Relaxed crystal structures

La2SeS2 (P-3m1), relaxed in HSEsol:
{"group": "P-3m1", "cell": {"a": 4.635, "c": 7.302}, "sites": [["La", "2d", "1/3", "2/3", 0.2497], ["Se", "1a", 0, 0, 0], ["S", "2d", "1/3", "2/3", 0.6428]]}
